Relaxed structures from a DFT study of the asymmetric 48.9° grain boundary (1 -4 0)/(-10 -2 7) (Σ51) in fluorite CoSi2

They can include metastable forms and reference structures, such as a clean host or a free molecule. Learned potentials proposed many of the starting structures, and made any amorphous part.

A form of the boundary (141 Co and 282 Si atoms), relaxed in r2SCAN:
423
Lattice="13.552 0 0.0004 4.1699 12.8946 0.0085 3.4187 0.4861 30.8645" pbc="T T T"
Co 6.776 0 0
Co 3.654 4.315 0.049
Si 1.049 0.774 0.345
Si 11.441 5.069 0.324
Si 9.905 7.207 0.302
Si 8.359 9.338 0.306
Si 6.791 11.484 0.309
Si 13.01 2.936 0.352
Co 4.181 7.931 0.632
Co 14.592 12.262 0.615
Co 7.288 3.675 0.685
Si 11.988 8.696 0.919
Si 10.417 10.867 0.931
Si 4.697 0.135 0.989
Si 3.134 2.282 1.006
Si 1.554 4.442 0.993
Si 13.545 6.583 0.978
Co 4.695 11.626 1.248
Co 10.906 3.065 1.317
Co 7.841 7.315 1.319
Si 6.748 1.645 1.621
Si 15.638 8.065 1.559
Si 14.078 10.227 1.552
Si 12.511 12.38 1.592
Si 5.206 3.802 1.691
Si 3.674 5.932 1.671
Co 11.445 6.696 1.936
Co 8.356 10.996 1.929
Co 1.04 2.424 1.956
Si 10.388 1.02 2.221
Si 5.736 7.398 2.227
Si 4.176 9.608 2.196
Si 16.163 11.763 2.213
Si 8.834 3.192 2.328
Si 7.3 5.3 2.304
Co 11.983 10.339 2.513
Co 4.681 1.759 2.635
Co 15.108 6.081 2.614
Si 0.51 0.381 2.865
Si 12.494 2.567 2.905
Si 9.384 6.827 2.946
Si 7.883 8.979 2.872
Si 6.251 11.136 2.858
Si 10.873 4.689 2.951
Co 8.306 1.126 3.217
Co 15.657 9.704 3.165
Co 5.252 5.419 3.371
Si 13.016 6.231 3.527
Si 11.488 8.338 3.513
Si 9.92 10.487 3.523
Si 2.588 1.922 3.592
Si 14.585 4.041 3.578
Si 8.359 12.612 3.56
Co 11.964 0.542 3.821
Co 5.755 9.081 3.763
Co 8.784 4.834 4.019
Si 13.563 9.799 4.062
Si 11.955 11.987 4.111
Si 6.233 1.215 4.246
Si 3.124 5.55 4.177
Si 15.122 7.729 4.188
Si 4.692 3.359 4.29
Co 12.474 4.211 4.515
Co 6.243 12.765 4.51
Co 9.463 8.49 4.588
Si 15.647 11.384 4.69
Si 9.898 0.641 4.778
Si 8.27 2.743 4.834
Si 3.673 9.192 4.756
Si 5.26 7.144 4.857
Si 6.712 4.873 5.098
Co 13.01 7.879 5.214
Co 9.907 12.036 5.249
Co 2.595 3.561 5.27
Si 7.334 8.651 5.289
Si 13.53 0.105 5.4
Si 5.74 10.705 5.382
Si 11.886 2.174 5.508
Si 8.87 6.491 5.558
Si 10.379 4.281 5.665
Co 13.559 11.389 5.654
Co 3.109 7.154 5.877
Co 6.219 2.738 5.954
Si 12.408 5.811 6.027
Si 7.747 12.16 6.069
Si 2.032 1.493 6.171
Si 13.957 3.685 6.161
Si 10.878 7.897 6.188
Si 9.332 10.055 6.333
Co 17.209 10.896 6.325
Co 9.738 2.241 6.486
Si 15.936 5.212 6.696
Si 11.552 11.684 6.728
Si 5.567 0.809 6.778
Si 14.658 7.488 6.757
Co 6.821 7.206 6.881
Si 13.034 9.573 6.902
Si 4.133 2.999 6.985
Co 13.482 1.724 7.123
Si 4.869 6.26 7.116
Co 7.147 9.922 7.086
Si 15.12 10.931 7.245
Si 13.632 12.986 7.163
Co 10.508 5.919 7.327
Si 16.704 8.974 7.38
Co 6.334 4.632 7.501
Si 7.632 2.663 7.742
Co 12.577 7.487 7.655
Si 16.977 12.549 7.732
Co 3.541 0.829 7.834
Si 8.252 5.755 7.759
Si 5.237 10.774 7.979
Co 11.383 3.453 8.362
Si 12.813 5.221 8.406
Si 7.858 11.562 8.443
Co 3.329 7.018 8.528
Si 5.432 8.333 8.469
Si 9.881 1.832 8.699
Co 14.7 8.934 8.68
Co 9.204 9.837 8.761
Si 14.982 1.528 8.904
Si 10.519 7.867 8.942
Si 7.833 8.017 8.909
Si 10.782 11.418 8.893
Si 15.643 4.978 8.977
Co 15.029 12.488 9.003
Si 12.329 1.564 9.065
Si 4.708 4.741 9.133
Co 3.204 3.035 9.193
Si 13.466 10.852 9.376
Si 7.31 4.421 9.64
Co 9.146 6.173 9.693
Si 13.015 7.409 9.834
Si 15.952 10.561 9.819
Co 6.338 12.381 9.837
Si 3.978 1.015 9.973
Co 8.188 2.33 10.032
Si 9.892 4.028 10.038
Si 6.712 0.608 10.244
Si 15.468 7.157 10.288
Si 5.103 10.4 10.269
Co 13.959 5.377 10.36
Si 12.442 3.66 10.477
Si 7.693 10.167 10.518
Si 4.539 6.853 10.623
Co 6.196 8.445 10.599
Si 9.271 0.322 10.698
Si 15.087 3.358 10.85
Co 11.921 11.468 10.822
Co 13.582 1.608 10.906
Si 10.245 9.824 10.85
Si 7.333 6.52 11.137
Si 16.058 12.877 11.131
Co 5.674 4.888 11.165
Si 4.123 3.154 11.317
Co 11.285 7.796 11.27
Si 12.782 9.495 11.461
Si 6.67 2.844 11.731
Co 17.025 10.844 11.725
Si 18.576 12.543 11.692
Co 5.13 1.09 11.818
Si 9.855 6.1 11.78
Si 7.645 12.34 11.948
Si 12.403 5.829 11.983
Si 15.525 9.207 11.963
Si 9.25 2.494 12.148
Co 10.885 4.097 12.103
Co 16.526 7.258 12.281
Si 4.618 8.878 12.278
Si 15.01 5.534 12.426
Si 10.33 12.014 12.435
Co 8.717 10.374 12.502
Si 11.96 2.146 12.59
Co 10.332 0.522 12.7
Si 7.206 8.628 12.681
Si 4.078 5.301 12.809
Co 2.539 3.579 12.907
Si 12.917 11.738 12.895
Si 14.528 1.892 13.04
Si 9.779 8.378 13.035
Co 8.26 6.654 13.243
Si 6.682 4.996 13.265
Co 13.9 9.692 13.376
Si 15.482 11.422 13.352
Si 3.555 1.582 13.474
Si 12.327 8.004 13.477
Co 6.14 12.78 13.619
Si 9.295 4.633 13.742
Co 7.701 2.99 13.783
Si 18.116 11.09 13.777
Si 6.155 1.297 13.892
Co 13.426 6.066 14
Si 14.992 7.723 13.982
Si 11.896 4.352 14.154
Si 7.177 10.815 14.176
Si 8.748 1.006 14.339
Co 5.629 9.122 14.29
Si 4.043 7.441 14.355
Si 14.489 4.072 14.524
Co 11.354 12.216 14.482
Co 12.939 2.371 14.64
Si 9.764 10.546 14.572
Si 11.36 0.704 14.78
Si 6.664 7.146 14.808
Co 5.09 5.464 14.868
Si 3.544 3.778 14.97
Si 12.378 10.231 15.029
Co 10.805 8.555 15.082
Si 13.945 0.39 15.221
Si 9.291 6.842 15.26
Si 6.159 3.492 15.416
Si 14.983 9.909 15.448
Co 16.542 11.605 15.36
Co 4.599 1.796 15.504
Si 11.851 6.559 15.604
Si 7.197 13.011 15.643
Si 8.764 3.17 15.836
Co 10.337 4.846 15.782
Si 17.597 9.622 15.894
Co 16.052 7.937 15.996
Si 14.478 6.255 16.056
Si 9.782 12.697 16.084
Co 8.202 11.029 16.224
Si 11.377 2.855 16.292
Si 6.652 9.329 16.34
Co 9.788 1.185 16.382
Si 17.098 5.959 16.509
Si 12.393 12.395 16.526
Co 15.513 4.279 16.574
Si 13.964 2.586 16.688
Si 9.246 9.049 16.71
Si 6.15 5.678 16.883
Co 7.715 7.334 16.864
Si 14.986 12.104 16.972
Si 3.025 2.311 17.087
Si 11.846 8.767 17.122
Co 13.44 10.41 17.082
Co 15.002 0.621 17.245
Si 8.815 5.397 17.387
Si 17.587 11.819 17.391
Si 5.659 1.979 17.512
Co 7.241 3.709 17.488
Co 12.881 6.746 17.621
Si 14.459 8.405 17.599
Si 11.362 5.023 17.829
Si 6.614 11.509 17.824
Si 8.225 1.663 17.969
Co 18.602 9.822 17.958
Si 17.064 8.1 18.055
Si 13.935 4.772 18.183
Co 10.81 12.879 18.165
Si 9.182 11.254 18.274
Si 10.811 1.387 18.43
Co 12.424 3.027 18.362
Si 6.132 7.867 18.438
Si 16.524 4.523 18.586
Co 4.615 6.143 18.583
Si 11.892 10.906 18.716
Co 10.256 9.304 18.761
Si 13.497 1.06 18.916
Si 5.616 4.194 18.901
Si 8.739 7.571 18.881
Co 16.012 12.311 19.046
Co 4.116 2.556 19.139
Si 11.286 7.301 19.085
Si 14.471 10.557 19.133
Si 2.566 0.857 19.172
Si 8.36 3.906 19.403
Si 17.018 10.247 19.547
Co 9.857 5.605 19.595
Si 5.084 0.524 19.733
Si 13.808 6.881 19.727
Co 15.468 8.512 19.699
Co 9.22 1.933 20.042
Si 10.896 3.577 20.014
Si 6.054 10.042 20.015
Co 7.56 11.793 19.958
Si 16.602 6.548 20.241
Si 11.871 13.079 20.166
Si 13.448 3.234 20.346
Co 14.945 4.955 20.266
Si 8.699 9.74 20.388
Co 7.183 8.023 20.504
Si 16.038 3.001 20.595
Si 5.673 6.244 20.576
Si 14.429 12.793 20.62
Si 11.249 9.373 20.826
Co 12.954 11.07 20.832
Si 17.163 12.385 20.891
Co 14.803 1.02 21.027
Si 5.19 2.84 21.046
Si 8.126 5.992 21.03
Co 11.995 7.228 21.172
Si 13.832 8.98 21.224
Si 7.675 2.549 21.488
Si 16.433 8.66 21.731
Co 17.937 10.366 21.671
Si 8.812 11.837 21.799
Co 6.112 0.913 21.861
Si 10.623 5.533 21.922
Si 5.498 8.422 21.888
Si 10.36 1.983 21.971
Si 13.309 5.384 21.955
Si 6.159 11.873 21.96
Co 11.937 3.564 22.103
Co 6.441 4.467 22.185
Si 11.261 11.569 22.165
Co 17.813 6.383 22.336
Si 13.283 1.839 22.421
Si 15.709 5.068 22.395
Si 8.328 8.179 22.459
Co 9.758 9.948 22.502
Si 15.904 2.627 22.885
Co 17.601 12.572 23.031
Si 4.164 0.851 23.132
Si 12.889 7.646 23.105
Si 13.509 10.738 23.122
Co 8.564 5.914 23.209
Co 14.808 8.769 23.363
Si 4.437 4.427 23.484
Co 10.634 7.482 23.537
Si 6.021 2.47 23.619
Si 7.509 0.415 23.701
Si 16.273 7.141 23.749
Co 7.66 11.677 23.741
Co 13.994 3.479 23.778
Si 17.008 10.402 23.879
Si 8.107 3.828 23.962
Co 14.321 6.195 23.984
Si 9.59 1.717 24.136
Si 6.484 5.913 24.107
Si 15.574 12.592 24.086
Si 5.206 8.189 24.168
Co 11.403 11.16 24.378
Co 3.933 2.504 24.54
Si 11.81 3.346 24.531
Si 10.264 5.504 24.676
Si 7.184 9.716 24.703
Si 19.109 11.907 24.693
Si 13.394 1.24 24.795
Si 8.733 7.59 24.837
Co 14.922 10.663 24.911
Co 18.032 6.247 24.987
Co 7.582 2.012 25.21
Si 10.762 9.12 25.199
Si 12.272 6.909 25.306
Si 9.255 11.227 25.356
Si 3.441 0.401 25.455
Si 15.401 2.696 25.482
Co 11.235 1.365 25.615
Si 13.808 4.75 25.576
Co 8.131 5.522 25.65
Co 18.547 9.839 25.594
Si 14.43 8.527 25.766
Si 15.881 6.257 26.007
Si 12.871 10.658 26.03
Si 17.468 4.208 26.108
Si 11.243 12.76 26.086
Si 5.495 2.017 26.175
Co 11.679 4.911 26.276
Co 8.668 9.19 26.349
Co 14.899 0.636 26.354
Si 16.449 10.041 26.574
Si 14.908 12.186 26.618
Si 6.02 5.672 26.676
Si 18.017 7.851 26.687
Si 9.186 1.413 26.753
Si 7.578 3.601 26.802
Co 12.357 8.567 26.845
Co 9.178 12.859 27.043
Co 15.387 4.32 27.101
Si 12.783 0.789 27.304
Si 11.222 2.914 27.341
Si 8.125 7.17 27.337
Si 6.556 9.36 27.286
Si 18.553 11.479 27.272
Si 9.653 5.063 27.351
Co 15.889 7.982 27.493
Co 12.836 12.274 27.647
Co 5.484 3.697 27.699
Si 11.757 6.574 27.919
Si 10.269 8.712 27.913
Si 14.891 2.265 28.006
Si 13.258 4.422 27.992
Si 8.648 10.833 27.959
Si 20.631 13.02 27.999
Co 16.461 11.641 28.229
Co 6.033 7.32 28.25
Co 9.159 3.062 28.352
Si 12.307 10.208 28.536
Si 15.406 6.002 28.637
Si 13.841 8.1 28.56
Si 10.754 12.38 28.643
Si 4.978 1.637 28.651
Si 16.965 3.793 28.668
Co 12.786 2.405 28.935
Co 9.697 6.705 28.928
Co 20.101 10.977 28.908
Si 17.467 7.469 29.193
Si 15.935 9.599 29.173
Si 14.394 11.756 29.243
Si 8.63 1.021 29.272
Si 7.063 3.173 29.312
Si 5.504 5.336 29.305
Co 13.3 6.085 29.546
Co 10.235 10.336 29.547
Co 16.446 1.775 29.616
Si 10.725 2.533 29.934
Si 9.153 4.705 29.945
Si 7.596 6.818 29.886
Si 19.587 8.958 29.871
Si 18.007 11.119 29.858
Si 16.445 13.266 29.876
Co 6.55 1.139 30.249
Co 16.96 5.47 30.232
Co 13.853 9.726 30.179
Si 9.701 8.332 30.54
Si 8.132 10.465 30.512
Si 20.093 12.627 30.519
Si 14.35 1.917 30.555
Si 12.782 4.063 30.558
Si 11.237 6.194 30.562
Co 17.487 9.086 30.815

A form of the boundary (141 Co and 282 Si atoms), relaxed in r2SCAN:
423
Lattice="13.552 0 -0.007 4.1699 12.8946 -0.0011 3.3795 0.3725 30.8205" pbc="T T T"
Co 6.776 0 0
Co 3.647 4.33 0.047
Si 1.045 0.768 0.338
Si 11.43 5.082 0.328
Si 9.896 7.197 0.291
Si 8.354 9.326 0.297
Si 6.782 11.483 0.29
Si 13.002 2.94 0.353
Co 4.201 7.935 0.647
Co 14.595 12.264 0.627
Co 7.299 3.683 0.694
Si 11.984 8.688 0.904
Si 10.412 10.862 0.911
Si 4.696 0.125 0.968
Si 3.119 2.289 0.985
Si 1.542 4.446 0.986
Si 13.524 6.577 0.982
Co 10.907 3.07 1.324
Co 7.846 7.324 1.342
Co 4.696 11.619 1.251
Si 14.087 10.22 1.544
Si 6.762 1.646 1.628
Si 15.645 8.049 1.554
Si 12.514 12.387 1.592
Si 5.209 3.812 1.672
Si 3.664 5.94 1.671
Co 1.032 2.42 1.948
Co 8.342 10.978 1.9
Co 11.419 6.713 1.962
Si 10.394 1.023 2.24
Si 4.211 9.598 2.219
Si 16.165 11.75 2.217
Si 8.836 3.191 2.35
Si 7.304 5.301 2.315
Si 5.749 7.426 2.26
Co 11.983 10.331 2.486
Co 4.675 1.766 2.591
Co 15.091 6.078 2.618
Si 6.254 11.128 2.84
Si 0.502 0.381 2.857
Si 12.487 2.555 2.915
Si 7.87 8.979 2.917
Si 10.884 4.689 2.957
Si 9.372 6.859 2.995
Co 15.676 9.683 3.149
Co 8.314 1.122 3.241
Co 5.242 5.428 3.343
Si 13.005 6.257 3.54
Si 11.44 8.36 3.538
Si 9.921 10.488 3.466
Si 8.352 12.627 3.494
Si 2.589 1.925 3.568
Si 14.595 4.032 3.573
Co 11.965 0.514 3.837
Co 5.772 9.089 3.855
Co 8.805 4.848 4.023
Si 13.574 9.79 4.006
Si 11.975 11.971 4.094
Si 6.224 1.222 4.231
Si 4.659 3.368 4.219
Si 3.117 5.535 4.169
Si 15.106 7.724 4.194
Co 12.506 4.217 4.513
Co 6.244 12.781 4.485
Co 9.418 8.588 4.708
Si 15.668 11.348 4.704
Si 9.898 0.594 4.802
Si 3.658 9.159 4.761
Si 8.262 2.75 4.872
Si 5.253 7.115 4.873
Si 6.734 4.942 5.083
Co 12.979 7.935 5.23
Co 9.883 12.031 5.161
Co 2.599 3.539 5.271
Si 5.75 10.779 5.344
Si 13.529 0.081 5.411
Si 11.932 2.156 5.503
Si 7.289 8.69 5.461
Si 10.394 4.257 5.636
Si 8.866 6.499 5.574
Co 13.566 11.29 5.666
Co 6.134 2.796 5.854
Co 3.096 7.12 5.869
Si 12.399 5.813 6.012
Si 7.822 12.295 5.981
Si 2.036 1.494 6.163
Si 13.951 3.66 6.182
Si 10.866 7.86 6.225
Co 17.269 10.84 6.338
Si 9.287 10.133 6.421
Co 9.807 2.212 6.456
Si 11.529 11.7 6.577
Si 15.92 5.191 6.702
Co 6.802 7.009 6.794
Si 14.649 7.48 6.755
Si 5.679 0.8 6.861
Si 4.106 2.898 7.012
Co 13.515 1.671 7.144
Si 4.837 6.12 7.115
Si 12.947 9.631 7.159
Si 15.144 10.898 7.232
Si 13.579 12.939 7.185
Co 10.5 5.85 7.318
Si 16.707 8.91 7.386
Co 6.311 4.471 7.512
Si 7.672 2.464 7.584
Si 8.242 5.612 7.737
Co 12.582 7.441 7.65
Co 3.488 0.712 7.827
Si 17.055 12.476 7.773
Si 5.298 10.568 7.924
Si 7.728 11.246 8.155
Co 11.406 3.399 8.33
Co 7.366 0.271 8.354
Si 12.837 5.162 8.38
Si 5.402 8.154 8.443
Co 3.308 6.915 8.503
Si 9.92 1.771 8.672
Co 14.765 8.824 8.724
Co 9.191 9.68 8.716
Si 10.93 10.983 8.735
Si 10.496 7.737 8.935
Si 7.823 7.854 8.878
Si 1.394 1.344 9.044
Si 15.619 4.877 8.973
Co 15.111 12.422 9.009
Si 12.345 1.512 9.078
Si 4.683 4.592 9.134
Co 3.15 2.911 9.203
Si 13.539 10.765 9.36
Si 7.292 4.29 9.62
Co 9.123 6.027 9.669
Co 6.43 12.133 9.744
Si 13.008 7.343 9.83
Si 16.032 10.483 9.782
Si 3.937 0.892 9.965
Co 8.209 2.205 10.01
Si 9.88 3.919 10.014
Si 15.468 7.07 10.279
Si 5.097 10.309 10.259
Si 6.619 0.58 10.387
Co 13.944 5.313 10.352
Si 7.692 10.078 10.432
Si 12.403 3.625 10.471
Si 4.523 6.752 10.601
Co 6.18 8.342 10.56
Si 9.313 0.239 10.675
Co 11.906 11.45 10.704
Si 10.208 9.76 10.824
Si 15.046 3.284 10.863
Co 13.48 1.613 10.973
Si 7.319 6.415 11.1
Si 16.061 12.815 11.148
Co 5.653 4.787 11.153
Si 4.079 3.07 11.316
Co 11.276 7.748 11.258
Si 12.766 9.457 11.41
Si 18.595 12.517 11.578
Si 6.65 2.754 11.72
Co 17.039 10.784 11.718
Co 5.049 1.019 11.84
Si 9.829 6.053 11.761
Si 15.528 9.148 11.926
Si 7.607 12.239 11.912
Si 12.376 5.771 11.967
Si 9.228 2.419 12.137
Co 10.838 4.051 12.09
Si 4.613 8.8 12.249
Co 16.521 7.188 12.265
Si 14.984 5.477 12.417
Si 10.302 11.93 12.39
Co 8.699 10.295 12.462
Si 11.898 2.098 12.616
Si 7.184 8.556 12.638
Co 10.304 0.445 12.701
Si 4.06 5.224 12.799
Si 12.886 11.673 12.844
Co 2.506 3.525 12.908
Si 14.491 1.834 13.041
Si 9.755 8.303 13.013
Co 8.229 6.586 13.217
Si 6.657 4.922 13.256
Co 13.881 9.635 13.323
Si 15.471 11.355 13.319
Si 3.507 1.521 13.477
Si 12.309 7.949 13.451
Co 6.107 12.718 13.576
Si 9.258 4.568 13.73
Si 18.106 11.034 13.743
Co 7.67 2.913 13.769
Si 6.112 1.229 13.889
Si 14.967 7.662 13.946
Co 13.399 6.008 13.984
Si 11.864 4.292 14.139
Si 7.152 10.748 14.126
Si 8.723 0.936 14.33
Si 4.026 7.374 14.338
Co 5.612 9.054 14.258
Co 11.327 12.141 14.434
Si 14.454 4.012 14.518
Si 9.74 10.471 14.538
Co 12.909 2.312 14.653
Si 11.331 0.639 14.777
Si 6.638 7.076 14.784
Co 5.067 5.393 14.859
Si 3.512 3.713 14.969
Si 12.362 10.161 14.994
Co 10.783 8.488 15.055
Si 13.926 0.328 15.205
Si 9.261 6.777 15.235
Co 16.524 11.539 15.323
Si 6.132 3.419 15.412
Si 14.954 9.85 15.41
Co 4.562 1.731 15.499
Si 11.825 6.492 15.588
Si 7.159 12.941 15.617
Si 8.724 3.108 15.829
Co 10.303 4.782 15.767
Si 17.573 9.556 15.853
Si 14.448 6.194 16.038
Co 16.019 7.877 15.963
Si 9.754 12.63 16.045
Co 8.177 10.957 16.17
Si 11.345 2.799 16.284
Si 6.631 9.257 16.305
Co 9.759 1.129 16.388
Si 17.059 5.896 16.484
Si 12.362 12.334 16.492
Co 15.473 4.216 16.564
Si 13.933 2.522 16.696
Si 9.221 8.978 16.683
Co 7.686 7.262 16.838
Si 6.119 5.607 16.876
Si 14.973 12.041 16.933
Si 2.979 2.235 17.079
Si 11.828 8.702 17.092
Co 13.415 10.357 17.053
Co 14.979 0.552 17.246
Si 17.578 11.748 17.345
Si 8.776 5.321 17.371
Si 5.615 1.915 17.503
Co 7.205 3.635 17.499
Co 12.857 6.684 17.605
Si 14.428 8.347 17.566
Si 11.33 4.966 17.81
Si 6.594 11.436 17.781
Co 18.579 9.745 17.914
Si 8.2 1.597 17.978
Si 17.025 8.046 18.023
Co 10.781 12.825 18.121
Si 13.901 4.714 18.184
Si 9.187 11.171 18.206
Si 10.783 1.34 18.433
Co 12.386 2.975 18.361
Si 6.101 7.792 18.405
Si 16.472 4.47 18.574
Co 4.565 6.081 18.557
Co 10.247 9.219 18.732
Si 11.857 10.85 18.686
Si 13.479 1.031 18.91
Si 5.557 4.122 18.896
Si 8.71 7.499 18.855
Co 16.036 12.251 18.982
Co 4.047 2.486 19.104
Si 11.257 7.217 19.061
Si 14.435 10.516 19.102
Si 2.491 0.753 19.244
Si 8.32 3.813 19.412
Si 17.007 10.2 19.506
Co 9.809 5.522 19.565
Si 5.024 0.455 19.674
Si 13.766 6.855 19.722
Co 15.432 8.483 19.67
Co 7.606 11.656 19.849
Si 10.877 3.51 19.998
Si 6.039 9.986 19.959
Co 9.179 1.82 20.119
Si 11.773 13.031 20.148
Si 16.562 6.518 20.221
Co 14.906 4.928 20.262
Si 13.393 3.192 20.39
Si 8.683 9.645 20.352
Si 14.466 12.69 20.435
Si 5.618 6.2 20.543
Co 7.142 7.956 20.47
Si 15.988 2.961 20.563
Si 11.205 9.351 20.808
Co 12.877 11.065 20.813
Si 17.149 12.378 20.857
Si 5.054 2.786 21.04
Si 8.077 5.927 20.992
Co 14.655 1.137 21.078
Co 11.962 7.242 21.154
Si 13.793 8.98 21.202
Si 7.546 2.505 21.463
Co 17.936 10.358 21.619
Si 16.402 8.678 21.688
Si 8.741 11.757 21.744
Co 5.974 0.848 21.814
Si 5.466 8.393 21.849
Si 19.691 11.925 21.779
Si 13.262 5.416 21.944
Si 10.59 5.533 21.887
Si 10.155 2.287 22.088
Co 11.894 3.59 22.106
Co 6.32 4.446 22.099
Si 11.166 11.499 22.15
Co 17.778 6.354 22.319
Si 15.684 5.116 22.379
Si 8.248 8.107 22.443
Co 9.68 9.871 22.492
Co 13.72 12.998 22.468
Si 13.357 2.024 22.667
Si 15.788 2.702 22.898
Si 4.031 0.794 23.049
Co 17.597 12.558 22.995
Si 12.844 7.657 23.085
Co 8.503 5.828 23.172
Si 13.414 10.806 23.238
Co 14.774 8.798 23.31
Si 4.378 4.36 23.437
Co 10.585 7.419 23.504
Si 7.506 0.331 23.637
Si 5.942 2.372 23.59
Si 8.139 3.639 23.663
Si 16.249 7.15 23.707
Co 7.57 11.599 23.679
Si 16.979 10.372 23.81
Co 14.283 6.261 24.028
Si 15.407 12.469 23.961
Si 6.436 5.79 24.067
Si 5.165 8.079 24.12
Si 9.556 1.569 24.246
Si 11.799 3.137 24.401
Co 11.278 11.058 24.366
Co 3.816 2.429 24.484
Si 10.22 5.41 24.598
Si 7.134 9.61 24.64
Si 19.05 11.776 24.659
Si 13.264 0.974 24.841
Si 8.686 7.457 24.81
Co 17.989 6.149 24.954
Co 14.951 10.474 24.968
Co 7.519 1.98 25.156
Si 12.219 6.771 25.248
Si 10.691 9.013 25.186
Si 9.153 11.114 25.319
Si 13.796 4.58 25.361
Si 7.556 13.189 25.411
Si 15.336 2.49 25.478
Co 8.107 5.335 25.592
Co 18.486 9.731 25.551
Co 11.202 1.239 25.662
Si 14.351 8.328 25.739
Si 15.833 6.155 25.949
Si 12.823 10.52 25.95
Si 11.188 12.675 26.02
Si 5.417 1.922 26.118
Si 17.428 4.111 26.061
Co 11.668 4.682 26.114
Co 14.842 0.488 26.338
Co 8.58 9.053 26.31
Si 5.98 5.546 26.628
Si 16.427 9.902 26.604
Si 14.862 12.048 26.591
Si 9.11 1.299 26.728
Si 17.969 7.735 26.654
Si 7.512 3.479 26.816
Co 12.28 8.422 26.799
Co 15.313 4.18 26.967
Co 9.12 12.755 26.985
Si 6.49 9.237 27.249
Si 12.734 0.643 27.328
Si 9.646 4.909 27.284
Si 8.08 7.013 27.282
Si 18.496 11.344 27.254
Si 11.165 2.782 27.356
Co 15.843 7.841 27.479
Co 12.772 12.148 27.581
Co 5.41 3.587 27.673
Si 11.713 6.411 27.828
Si 13.216 4.291 27.905
Si 10.202 8.58 27.865
Si 8.598 10.714 27.907
Si 14.831 2.141 27.982
Si 20.583 12.888 27.965
Co 5.994 7.192 28.205
Co 16.41 11.504 28.231
Co 9.103 2.939 28.336
Si 13.781 7.969 28.507
Si 12.249 10.079 28.473
Si 4.921 1.52 28.605
Si 16.874 3.672 28.603
Si 15.336 5.843 28.562
Si 10.691 12.247 28.583
Co 12.743 2.291 28.922
Co 9.667 6.557 28.861
Co 20.054 10.85 28.874
Si 8.572 0.882 29.23
Si 17.421 7.329 29.151
Si 15.876 9.458 29.15
Si 14.324 11.624 29.194
Si 6.998 3.05 29.278
Si 5.441 5.221 29.268
Co 13.239 5.946 29.481
Co 10.179 10.2 29.498
Co 16.389 1.651 29.571
Si 7.561 6.693 29.841
Si 19.544 8.824 29.836
Si 17.967 10.981 29.837
Si 10.673 2.408 29.911
Si 9.101 4.581 29.918
Si 16.39 13.144 29.854
Co 13.786 9.587 30.128
Co 6.49 1.005 30.196
Co 16.884 5.335 30.175
Si 14.304 1.787 30.533
Si 12.732 3.944 30.525
Si 11.189 6.073 30.531
Si 9.655 8.188 30.494
Si 8.084 10.33 30.469
Si 20.04 12.502 30.485
Co 17.439 8.94 30.776
